Tetragonal Zr4AlSn from first principles

The starting structure is a guess, made by putting other elements into a structure that a learned potential had relaxed, and scaling its cell.

We optimised the atoms and lattice with plane-wave r2SCAN in our DFT code, keeping the symmetry. For comparison we relaxed it with PBEsol (our DFT code).

Computing times, on virtual CPUs of a shared AMD EPYC server
Method | k-points | One run
r2SCAN (our DFT code) | 8×8×8 | 62 s on 1 CPU
PBEsol (our DFT code) | 8×8×8 | 39 s on 1 CPU
mBEEF (VASP) | 8×8×8 | not given
SCAN (VASP) | 8×8×8 | not given
HSE06 (our DFT code) | 7×7×7 | 63 s on 6 CPUs
One run is the wall time to compute the 6-atom cell from scratch, at fixed geometry with those k-points, plus any analysis of its bands, orbitals and charges, which differs between methods.

The plasma energy is the unscreened one, from the bands' slopes on the Fermi surface, which was sampled on a fine grid of its own, and not on the k-mesh. It is not the plasmon's energy, which is shifted by transitions between bands. Among metals that have been measured, Drude fits to optical data mostly come within 10% of such values for simple and noble metals. They are up to about 40% lower for transition metals and their compounds, and lower still for strongly correlated ones. The mean over directions is a root mean square. The resistivity is only the part that phonons cause in a perfect, ordered crystal, by the Boltzmann equation with harmonic phonons and no thermal expansion. In tests, half of 74 compounds measured 1.1 to 2 times r2SCAN's value, or 1.2 to 2.1 times PBEsol's, in part from their defects. A quarter measured more, carbides often several times as much, and a few about a third less than was computed. The mean over directions is the inverse of the mean conductivity, and is near a polycrystal's value.

data_Zr4AlSn
_symmetry_space_group_name_H-M 'I422'
_symmetry_Int_Tables_number 97
_cell_length_a 6.898
_cell_length_b 6.898
_cell_length_c 5.539
_cell_angle_alpha 90
_cell_angle_beta 90
_cell_angle_gamma 90
loop_
_atom_site_label
_atom_site_fract_x
_atom_site_fract_y
_atom_site_fract_z
Al1 0 0 0
Zr1 0.3493 0.1507 0.25
Sn1 0 0 0.5

At 0 K, r2SCAN finds no imaginary vibration in a supercell of 48 atoms.

Property | Method and value
Formation energy (eV/atom) | r2SCAN gives −0.465, PBEsol gives −0.434
Volume per atom (Å³) | r2SCAN gives 21.96, PBEsol gives 21.28
Resistivity from phonons at 300 K (mean over directions), in μΩ cm | r2SCAN gives 49.8, PBEsol gives 43.4
Drude plasma energy (mean over directions), in eV | r2SCAN gives 3.06, PBEsol gives 3.25

It has no band gap in r2SCAN, and the states at the Fermi level are mainly Zr d. It has none in HSE06 either.